Relaxed structures from a DFT study of interstitial O in a stack of amorphous Al2O3 between Mo(110) electrodes

They can include metastable forms and reference structures, such as a clean host or a free molecule. Learned potentials proposed many of the starting structures, and made any amorphous part.

A periodic cell (Al66Mo80O100), relaxed in r2SCAN:
246
Lattice="10.3305 0 0 -0.961 10.8722 0 0.2817 -0.5914 27.2371" pbc="T T T"
Mo 1.26 0.734 0.026
Mo 8.741 4.197 0.021
Mo 3.201 8.208 0.013
Mo 8.322 9.545 0.004
Mo 5.466 10.554 0.05
Mo 8.942 1.423 0.061
Mo 3.643 2.814 0.07
Mo 6.101 4.961 0.098
Mo 0.826 6.148 0.052
Mo 8.555 6.854 0.065
Mo 7.03 8.642 2.137
Mo 7.778 0.496 2.195
Mo 5.106 1.178 2.187
Mo 2.488 1.82 2.161
Mo -0.133 2.507 2.197
Mo 7.525 3.173 2.205
Mo 4.888 3.889 2.175
Mo 2.265 4.532 2.183
Mo -0.348 5.172 2.191
Mo 7.305 5.939 2.213
Mo 4.632 6.595 2.207
Mo 2.001 7.228 2.18
Mo -0.627 7.923 2.206
Mo 4.381 9.328 2.16
Mo 1.77 9.968 2.152
Mo -0.857 10.647 2.204
Mo 3.929 0.133 4.401
Mo 1.303 0.774 4.429
Mo 8.973 1.473 4.43
Mo 6.332 2.172 4.412
Mo 3.684 2.839 4.421
Mo 1.057 3.489 4.393
Mo 8.738 4.2 4.425
Mo 6.089 4.88 4.426
Mo 3.452 5.547 4.415
Mo 0.815 6.227 4.406
Mo 8.486 6.926 4.385
Mo 5.838 7.615 4.422
Mo 3.204 8.29 4.42
Mo 0.583 8.942 4.423
Mo 8.247 9.639 4.434
Mo 5.611 10.319 4.406
Mo 5.16 1.12 6.633
Mo -0.129 2.503 6.64
Mo 2.266 4.562 6.64
Mo -0.366 5.191 6.579
Mo 7.276 5.891 6.634
Mo 4.661 6.624 6.627
Mo -0.619 7.928 6.641
Mo 7.033 8.646 6.641
Mo -0.867 10.656 6.632
Mo 7.788 0.474 6.668
Mo 2.502 1.827 6.668
Mo 7.571 3.199 6.655
Mo 4.91 3.855 6.686
Mo 2.006 7.244 6.66
Mo 4.396 9.299 6.654
Mo 1.773 9.947 6.674
Mo 8.529 6.872 8.671
Mo 3.909 0.103 8.815
Mo 9.168 1.47 8.786
Mo 3.744 2.766 8.812
Mo 3.378 5.465 8.752
Mo 5.785 7.572 8.774
Mo 0.524 8.993 8.785
Mo 1.373 0.724 8.895
Mo 6.29 2.114 8.917
Mo 0.976 3.628 8.864
Mo 8.796 4.239 8.851
Mo 5.982 4.95 8.884
Mo 0.699 6.281 8.923
Mo 3.205 8.126 8.883
Mo 5.655 10.393 8.923
Mo 8.246 9.598 8.975
O 7.185 3.727 9.978
O 2.711 4.025 10.217
O 9.809 3.049 10.267
O 1.342 7.705 10.395
O 4.415 7.754 10.813
O 3.991 -0.24 11.002
Al 7.839 0.577 11.024
O 1.215 1.027 10.998
Al 4.996 1.388 11.129
Al 8.213 7.754 11.124
Al 9.486 10.463 11.113
O 5.522 5 11.227
Al 4.47 9.52 11.206
Al 6.942 4.016 11.742
Al 5.331 6.608 11.785
O 3.482 1.961 11.896
O 7.96 2.239 11.867
Al 2.594 3.437 11.871
Al 2.555 0.344 11.97
Al 0.789 8.028 12.069
O 0.484 9.741 12.141
Al 9.584 3.211 12.158
O 8.559 4.726 12.153
O 6.944 7.18 12.208
O 9.118 0.008 12.266
O 9.52 7.32 12.364
O 0.969 3.656 12.529
O 5.883 1.062 12.73
O 4.05 9.49 12.968
O 6.3 3.515 13.374
O 3.271 4.13 13.368
Al 8.994 5.909 13.372
O 4.853 6.941 13.489
O 1.836 7.632 13.488
Al 7.396 2.081 13.582
O 2.972 0.244 13.741
Al 3.548 8.086 13.837
Al 4.782 0.29 13.884
Al 7.973 10.422 13.942
O 9.059 2.846 13.963
Al 6.589 7.388 14.068
O 7.253 8.93 14.146
Al 4.756 3.655 14.23
Al 1.601 4.34 14.178
O 0.179 5.608 14.248
O 7.664 6.022 14.567
O 7.732 0.698 14.676
O 10.441 -0.226 14.905
Al 1.258 6.806 15.044
Al 1.877 -0.059 15.083
O 4.575 2.084 15.064
O 1.033 3.123 15.27
O 2.465 5.56 15.327
O 5.186 4.947 15.361
O 4.377 10.411 15.359
O 3.536 7.895 15.592
Al 9.576 3.191 15.657
O 1.624 9.443 15.928
Al 6.869 5.155 16.038
Al 4.039 6.188 15.956
O 5.905 7.42 15.978
Al 6.904 -0.059 16.098
O 7.902 3.688 16.216
O 2.07 1.181 16.308
Al 9.845 -0.051 16.59
Al 3.751 1.629 16.563
O 0.491 7.084 16.637
Al 3.452 9.481 16.642
O 7.405 9.91 16.671
O 9.741 1.712 16.87
O 6.949 6.879 16.949
Al 1.413 2.754 17.076
O 0.224 4.14 17.243
O 6.736 1.24 17.288
Al 0.823 8.667 17.381
O 4.213 0.293 17.574
Al 6.641 8.582 17.592
O 5.138 9.557 17.599
O -0.354 9.97 17.6
O 3.197 2.935 17.668
Al 6.974 2.935 17.678
O 6.123 4.469 17.687
O 4.058 6.17 17.696
Al 0.326 5.744 17.885
O 2.592 8.66 18.101
Al 5.697 0.318 18.639
Al 9.556 1.927 18.65
O 8.28 3.099 18.916
Al 5.256 5.452 18.903
O 9.282 5.94 18.93
Al 3.236 7.15 18.93
O 1.668 6.184 19.01
O 0.884 2.331 19.053
O 9.372 0.287 19.206
O 5.545 2.203 19.238
O 0.347 8.412 19.197
Al 3.926 2.916 19.288
O 7.281 8.576 19.262
Al -0.58 9.922 19.443
Al 2.2 9.656 19.638
Al 8.325 4.725 19.653
O 4.939 7.121 19.725
O 3.899 4.587 19.846
O 1.858 -0.086 20.031
O 3.739 10.328 19.96
O 6.914 0.332 20.054
O 6.642 5.112 20.092
Al 0.884 7.094 20.363
Al 7.373 10.159 20.354
Al 1.548 1.589 20.512
Al 6.406 7.656 20.612
O 2.372 8.184 20.61
O 3.217 2.09 20.706
Al 6.473 1.907 20.904
O 9.002 9.816 21.143
O 9.172 4.62 21.274
Al 3.202 5.021 21.444
O 6.26 9.202 21.445
Al 4.717 10.107 21.412
O 8.051 2.123 21.536
O 5.553 3.292 21.646
O -0.35 7.47 21.611
O 1.921 6.16 21.695
O 0.539 2.037 21.945
Al 6.142 4.968 21.91
O 7.258 6.617 21.864
Al 9.344 3.031 22.094
O 4.585 5.857 22.145
Al 8.957 6.172 22.104
O 5.385 0.861 22.181
Al 4.147 2.409 22.286
Al 2.658 7.732 22.39
O 3.912 8.973 22.515
O 2.892 3.727 22.593
Al -0.468 9.079 22.58
O 1.366 -0.274 23.417
O 1.225 8.316 23.493
O 8.392 8.891 23.647
Al 0.661 1.329 23.651
O 9.266 3.52 23.782
O 6.162 4.73 23.755
O 8.898 6.16 23.853
Al 4.788 5.99 23.958
O 5.868 7.42 24.002
O 5.755 10.244 23.993
Al 5.487 0.721 24.098
O 9.28 0.963 24.056
O 4.36 2.175 24.054
O 3.333 7.154 24.088
Al 7.608 7.346 24.185
Al 4.623 8.787 24.211
Al 2.358 3.946 24.302
Al 7.483 10.297 24.254
O 1.157 5.317 24.45
O 6.716 1.981 24.71
O 1.458 2.486 24.713
Al 1.502 9.826 24.713
O 3.311 10.249 24.705
Al 5.471 3.432 24.86
O 3.901 4.675 24.902
Al 9.729 4.905 24.892
Al 1.673 7.032 24.894
Al 8.46 2.381 24.958
O 7.76 7.441 25.964
O 4.949 8.46 26.027
O 7.518 10.155 26.008
Mo 4.156 -0.359 27.093
Mo 1.28 2.81 27.059
Mo 3.76 4.992 27.121
Mo 0.875 8.391 27.148
Mo 6.569 1.707 27.168
Mo 6.099 7.04 27.215

A periodic cell (Al66Mo80O100), relaxed in r2SCAN:
246
Lattice="10.3305 0 0 -0.961 10.8722 0 0.2817 -0.5914 27.2371" pbc="T T T"
Mo 1.251 0.693 0.014
Mo 8.748 4.181 0.041
Mo 0.825 6.123 0.024
Mo 8.546 6.831 0.009
Mo 3.193 8.169 0.006
Mo 8.935 1.394 0.06
Mo 3.634 2.785 0.074
Mo 6.122 4.952 0.096
Mo 5.441 10.538 0.051
Mo 7.029 8.622 2.105
Mo 1.764 9.948 2.144
Mo 7.778 0.483 2.19
Mo 5.1 1.164 2.19
Mo 2.484 1.798 2.154
Mo -0.135 2.487 2.196
Mo 7.524 3.161 2.202
Mo 4.885 3.876 2.174
Mo 2.261 4.518 2.178
Mo -0.354 5.16 2.178
Mo 7.297 5.929 2.193
Mo 4.635 6.585 2.195
Mo 2.004 7.207 2.179
Mo -0.629 7.91 2.188
Mo 4.377 9.314 2.153
Mo -0.865 10.634 2.198
Mo 3.927 0.123 4.401
Mo 1.302 0.763 4.427
Mo 8.969 1.465 4.426
Mo 6.33 2.163 4.412
Mo 3.681 2.832 4.421
Mo 1.056 3.48 4.388
Mo 8.735 4.192 4.42
Mo 6.086 4.873 4.422
Mo 3.453 5.539 4.415
Mo 0.812 6.22 4.403
Mo 8.482 6.918 4.375
Mo 5.837 7.606 4.409
Mo 3.204 8.279 4.418
Mo 0.582 8.932 4.419
Mo 8.244 9.629 4.426
Mo 5.61 10.31 4.401
Mo 5.155 1.119 6.629
Mo -0.13 2.499 6.644
Mo 2.266 4.56 6.644
Mo -0.363 5.185 6.579
Mo 7.273 5.893 6.625
Mo 4.666 6.623 6.632
Mo -0.617 7.924 6.636
Mo 7.032 8.65 6.634
Mo -0.869 10.655 6.625
Mo 7.787 0.471 6.669
Mo 2.501 1.826 6.671
Mo 7.569 3.197 6.656
Mo 4.907 3.853 6.688
Mo 2.008 7.236 6.662
Mo 4.404 9.289 6.657
Mo 1.774 9.941 6.679
Mo 8.529 6.876 8.647
Mo 3.915 0.108 8.815
Mo 9.169 1.47 8.796
Mo 3.733 2.773 8.821
Mo 3.392 5.472 8.767
Mo 5.788 7.579 8.795
Mo 0.524 8.998 8.783
Mo 1.367 0.723 8.9
Mo 6.296 2.126 8.911
Mo 0.972 3.63 8.873
Mo 8.784 4.241 8.86
Mo 5.99 4.971 8.902
Mo 0.701 6.279 8.923
Mo 3.213 8.107 8.906
Mo 5.662 10.419 8.918
Mo 8.255 9.608 8.967
O 7.17 3.715 9.995
O 2.703 4.051 10.222
O 9.8 3.052 10.257
O 1.442 7.743 10.356
O 4.621 7.808 10.84
O 3.998 -0.215 10.978
O 1.19 1.02 10.977
Al 7.835 0.56 11.073
Al 4.994 1.415 11.131
Al 8.336 7.767 11.105
Al 9.489 10.444 11.143
O 5.559 5.115 11.196
Al 4.488 9.56 11.256
O 3.463 1.995 11.833
Al 6.935 4.09 11.751
O 7.986 2.206 11.89
Al 2.604 3.485 11.902
Al 5.533 6.7 11.9
Al 2.554 0.378 11.957
O 8.566 4.731 12.137
Al 0.919 8.054 12.059
O 0.535 9.751 12.107
Al 9.568 3.227 12.21
O 7.211 7.044 12.224
O 9.089 -0.103 12.286
O 9.657 7.358 12.286
O 0.965 3.625 12.528
O 5.848 1.093 12.711
O 4.01 9.533 12.975
O 6.263 3.557 13.336
Al 8.889 6.032 13.299
O 3.256 4.17 13.399
O 1.934 7.66 13.486
Al 7.372 2.135 13.607
O 5.011 7.035 13.567
O 2.919 0.32 13.726
Al 4.727 0.385 13.902
Al 3.645 8.124 13.911
O 9.012 2.886 13.991
Al 7.881 10.374 13.989
O 0.146 5.661 14.12
Al 1.536 4.377 14.178
O 7.081 8.913 14.212
Al 4.777 3.77 14.301
Al 6.559 7.351 14.59
O 7.669 0.713 14.656
O 7.786 6.065 14.708
O 10.372 -0.223 14.905
O 4.554 2.137 15.047
Al 1.167 6.846 14.963
Al 1.82 -0.039 15.072
O 0.942 3.206 15.297
O 2.359 5.612 15.333
O 4.305 10.455 15.347
O 5.15 5.052 15.427
Al 9.478 3.251 15.701
O 3.689 7.897 15.659
O 1.604 9.437 15.858
Al 3.906 6.123 16.035
Al 6.832 -0.006 16.1
O 2.014 1.242 16.248
O 7.798 3.693 16.256
Al 7.199 5.443 16.445
Al 3.686 1.678 16.534
O 0.36 7.172 16.509
O 6.428 7.216 16.467
Al 9.784 0.026 16.605
Al 3.388 9.503 16.636
O 7.348 9.979 16.676
O 9.675 1.779 16.88
Al 1.33 2.8 17.089
O 6.646 1.301 17.266
O 0.143 4.174 17.294
Al 0.718 8.701 17.337
O 4.121 0.332 17.549
Al 6.562 8.619 17.558
O 5.062 9.605 17.552
O -0.325 10.109 17.555
O 3.13 2.974 17.654
Al 6.861 3.002 17.704
Al 0.036 5.847 17.745
O 6.115 4.615 17.827
O 8.524 5.847 17.789
O 3.895 6.196 17.751
O 2.439 8.73 18.1
Al 5.607 0.353 18.594
Al 9.446 2.006 18.666
Al 5.109 5.594 18.95
O 1.438 6.275 18.879
Al 3.006 7.186 18.944
O 8.165 3.198 19.013
O 9.253 0.311 19.119
O 0.801 2.35 19.05
O 0.021 8.36 19.081
O 5.485 2.238 19.204
O 7.144 8.524 19.225
Al 3.866 2.944 19.269
Al 8.177 5.042 19.363
Al -0.691 9.971 19.38
Al 2.106 9.737 19.627
O 4.641 7.219 19.802
O 3.885 4.59 19.864
O 3.645 10.365 19.936
O 1.737 -0.059 20.025
O 6.818 0.315 19.957
O 6.602 5.669 20.052
O 9.579 5.801 20.194
Al 0.606 7.081 20.296
Al 7.248 10.136 20.3
Al 1.47 1.637 20.513
Al 6.284 7.534 20.619
O 2.087 8.271 20.593
O 3.167 2.102 20.69
Al 6.498 1.86 20.859
O 8.865 9.864 21.075
O 6.144 9.168 21.389
Al 4.626 10.074 21.364
Al 3.318 5.094 21.471
O 5.665 3.286 21.603
O 8.031 1.709 21.656
O 8.234 4.43 21.676
O 2.002 6.186 21.678
O -0.297 7.614 21.784
O 0.434 2.107 21.94
Al 8.976 6.144 21.906
Al 6.434 4.903 21.987
O 5.329 0.84 22.148
Al 9.077 2.938 22.147
O 7.301 6.807 22.06
Al 4.193 2.434 22.218
O 4.782 5.778 22.157
Al 2.499 7.79 22.336
O 3.808 8.972 22.503
Al 9.69 9.189 22.5
O 2.962 3.759 22.576
O 1.312 -0.26 23.351
Al 0.605 1.368 23.619
O 1.301 8.312 23.687
O 8.341 8.935 23.651
O 8.994 6.131 23.759
O 9.297 3.418 23.856
O 6.221 4.684 23.873
Al 4.84 5.945 23.943
Al 7.617 7.288 23.942
Al 5.449 0.695 24.036
O 4.369 2.18 24.009
O 5.688 10.208 23.991
O 9.273 0.92 24.148
O 3.387 7.099 24.085
O 5.86 7.399 24.089
Al 4.587 8.717 24.169
Al 2.402 3.902 24.262
Al 7.409 10.282 24.262
O 1.208 5.266 24.497
Al 1.465 9.865 24.65
O 1.489 2.454 24.713
O 3.258 10.291 24.725
O 6.693 1.916 24.765
Al 9.741 4.911 24.805
Al 5.456 3.385 24.866
O 3.919 4.635 24.936
Al 1.758 6.98 24.885
Al 8.44 2.328 25.006
O 7.783 7.399 25.882
O 4.887 8.487 26.036
O 7.465 10.137 26.027
Mo 4.141 -0.377 27.045
Mo 1.289 2.779 27.042
Mo 3.766 4.98 27.115
Mo 6.554 1.688 27.165
Mo 6.116 7.037 27.153
Mo 0.856 8.353 27.19
Mo 8.589 8.906 27.192

A periodic cell (Al66Mo80O100), relaxed in r2SCAN:
246
Lattice="10.3305 0 0 -0.961 10.8722 0 0.2817 -0.5914 27.2371" pbc="T T T"
Mo 8.97 1.356 0.025
Mo 8.768 4.106 0.011
Mo 3.264 8.06 0.048
Mo 5.566 10.471 0.04
Mo 1.273 0.669 0.063
Mo 3.64 2.743 0.081
Mo 6.131 4.917 0.077
Mo 0.853 6.071 0.088
Mo 8.595 6.78 0.06
Mo 0.585 8.898 0.051
Mo 7.073 8.576 2.127
Mo 7.818 0.441 2.201
Mo 5.14 1.094 2.178
Mo 2.52 1.758 2.155
Mo -0.109 2.453 2.205
Mo 7.554 3.107 2.2
Mo 4.925 3.821 2.169
Mo 2.301 4.459 2.198
Mo -0.315 5.106 2.204
Mo 7.338 5.88 2.192
Mo 4.685 6.52 2.211
Mo 2.057 7.144 2.205
Mo -0.589 7.879 2.217
Mo 4.442 9.243 2.156
Mo 1.818 9.897 2.157
Mo -0.836 10.609 2.225
Mo 3.971 0.078 4.403
Mo 1.341 0.722 4.437
Mo 9.002 1.426 4.43
Mo 6.367 2.122 4.417
Mo 3.724 2.782 4.429
Mo 1.098 3.432 4.4
Mo 8.77 4.151 4.429
Mo 6.127 4.822 4.428
Mo 3.496 5.489 4.426
Mo 0.848 6.176 4.421
Mo 8.518 6.873 4.395
Mo 5.881 7.556 4.419
Mo 3.247 8.233 4.428
Mo 0.62 8.891 4.435
Mo 8.28 9.588 4.439
Mo 5.649 10.266 4.411
Mo 5.198 1.077 6.637
Mo -0.09 2.461 6.649
Mo -0.324 5.144 6.592
Mo 7.32 5.855 6.64
Mo 4.705 6.581 6.636
Mo -0.83 10.619 6.631
Mo 7.826 0.429 6.673
Mo 2.543 1.786 6.676
Mo 7.609 3.156 6.658
Mo 4.95 3.813 6.695
Mo 2.307 4.516 6.651
Mo 2.045 7.196 6.67
Mo -0.584 7.887 6.656
Mo 7.071 8.611 6.65
Mo 4.441 9.248 6.662
Mo 1.814 9.902 6.683
Mo 8.566 6.841 8.68
Mo 3.956 0.071 8.819
Mo 9.208 1.442 8.796
Mo 3.773 2.737 8.825
Mo 3.424 5.432 8.771
Mo 5.826 7.538 8.792
Mo 0.558 8.964 8.786
Mo 1.413 0.687 8.899
Mo 6.337 2.087 8.918
Mo 1.015 3.586 8.882
Mo 8.835 4.209 8.864
Mo 6.019 4.93 8.902
Mo 0.746 6.245 8.92
Mo 3.249 8.081 8.901
Mo 5.706 10.382 8.932
Mo 8.287 9.567 8.996
O 7.217 3.697 9.979
O 2.74 4.016 10.232
O 9.84 3.009 10.274
O 1.426 7.709 10.362
O 4.526 7.759 10.809
O 4.026 -0.23 10.974
O 1.259 1.005 10.959
Al 7.872 0.599 11.077
Al 5.03 1.394 11.15
O 5.57 5.024 11.175
Al 8.25 7.821 11.163
Al 4.512 9.53 11.22
Al -0.82 10.467 11.15
Al 6.983 4.038 11.749
Al 5.425 6.613 11.825
O 3.5 1.971 11.853
O 7.965 2.263 11.893
Al 2.636 3.457 11.915
Al 2.593 0.35 11.967
O 8.617 4.736 12.111
Al 0.882 8.035 12.052
O 0.539 9.74 12.119
Al 9.61 3.208 12.196
O 7.049 7.113 12.212
O 9.18 0.09 12.299
O 9.61 7.338 12.293
O 1.002 3.622 12.553
O 5.877 1.091 12.742
O 4.054 9.523 12.94
O 6.286 3.547 13.348
Al 9.08 5.942 13.31
O 3.308 4.12 13.419
O 1.93 7.636 13.445
O 4.941 6.948 13.509
Al 7.4 2.147 13.628
O 2.957 0.29 13.736
Al 3.632 8.11 13.817
Al 4.769 0.355 13.928
O 9.052 2.913 13.978
O 7.187 9.014 13.952
Al 7.946 10.494 13.992
Al 1.611 4.337 14.234
O 0.267 5.66 14.187
Al 6.665 7.439 14.199
Al 4.801 3.665 14.313
O 7.843 6.095 14.551
O 7.706 0.771 14.712
O 10.404 -0.213 14.945
Al 1.323 6.864 15.032
Al 1.84 -0.07 15.069
O 4.525 2.088 15.119
O 0.98 3.151 15.324
O 2.492 5.572 15.339
O 4.406 10.403 15.324
O 5.309 4.96 15.405
O 3.635 7.882 15.541
Al 9.489 3.269 15.698
O 1.627 9.405 15.829
Al 4.104 6.178 15.858
O 7.725 3.735 16.125
Al 6.984 5.47 16.059
O 6.327 7.314 16.059
Al 6.874 -0.016 16.158
O 1.955 1.129 16.328
Al 3.622 1.637 16.626
O 0.504 7.115 16.623
Al 3.477 9.456 16.603
O 7.384 9.897 16.59
Al 9.821 -0.047 16.675
O 9.688 1.756 16.913
Al 1.215 2.701 17.145
O 0.016 4.229 17.174
O 6.72 1.242 17.378
Al 6.582 8.49 17.417
Al 0.967 8.692 17.377
O 4.172 0.243 17.504
Al 6.878 2.981 17.536
O 5.129 9.539 17.543
O 4.211 6.099 17.562
O -0.393 9.81 17.588
O 2.952 2.87 17.747
Al 0.415 5.765 17.82
O 7.128 5.642 17.862
O 2.669 8.498 17.915
O 5.413 3.75 18.054
Al 5.541 0.179 18.69
Al 9.283 1.946 18.729
Al 3.313 7.07 18.679
O 8.11 3.26 18.833
Al 5.384 5.41 18.764
O 1.75 6.205 18.929
O 9.235 0.206 19.028
O 0.582 2.506 19.092
O 7.189 8.364 19.123
Al 4.08 3.045 19.156
O 9.622 6.091 19.176
Al 8.171 5.034 19.291
O 0.667 8.6 19.366
Al -0.593 10.037 19.374
O 5.272 1.774 19.527
O 4.763 7.142 19.696
O 1.705 0.223 19.87
O 3.957 4.687 19.866
O 6.814 0.047 20.046
O 3.564 9.977 19.996
O 6.634 5.49 20.219
Al 0.631 6.969 20.206
Al 1.875 9.798 20.174
Al 7.302 9.902 20.206
Al 1.464 1.855 20.457
Al 6.303 7.398 20.562
O 3.112 2.32 20.681
Al 6.428 1.728 20.898
O 8.953 9.734 20.985
O 8.966 4.609 21.232
O 8.11 1.942 21.286
Al 3.313 5.386 21.332
Al 4.739 9.941 21.338
O 2.129 6.697 21.394
O 6.256 8.961 21.398
O 5.688 3.296 21.633
O -0.384 7.351 21.645
O 1.38 9.247 21.744
O 0.485 2.142 21.962
Al 9.215 3.023 21.971
Al 6.216 4.971 22.008
O 5.449 0.732 22.126
Al 4.076 2.686 22.124
O 4.723 5.956 22.204
Al 8.935 6.077 22.177
O 7.244 6.613 22.221
Al -0.394 9.107 22.409
O 2.894 4.072 22.498
O 3.924 8.886 22.538
Al 2.38 8.037 22.594
O 1.187 -0.22 23.544
Al 0.542 1.397 23.631
O 8.38 8.876 23.56
O 9.135 3.473 23.718
Al 5.378 0.718 23.928
O 4.274 2.255 23.856
O 6.113 4.706 23.862
O 8.951 6.116 23.939
Al 4.748 6.001 24.009
O 1.116 8.282 23.986
O 5.705 10.225 24.038
O 9.162 0.969 24.051
O 3.277 7.135 24.143
Al 7.588 7.305 24.05
Al 2.344 3.966 24.183
Al 4.563 8.806 24.225
Al 7.46 10.244 24.195
O 1.13 5.276 24.429
O 5.811 7.414 24.402
O 4.105 -0.467 24.586
O 6.575 1.944 24.726
O 1.424 2.539 24.682
Al 1.385 9.969 24.735
Al 5.357 3.384 24.832
Al 8.328 2.356 24.912
O 3.84 4.651 24.939
Al 9.719 4.804 24.858
Al 1.695 6.911 25.017
O 7.86 7.385 25.941
O 7.556 10.088 25.974
O 4.465 8.873 26.059
Mo 1.32 2.727 27.004
Mo 4.242 -0.53 27.097
Mo 3.788 4.903 27.109
Mo 6.19 6.885 27.105
Mo 6.573 1.6 27.175
Mo 8.622 8.887 27.228
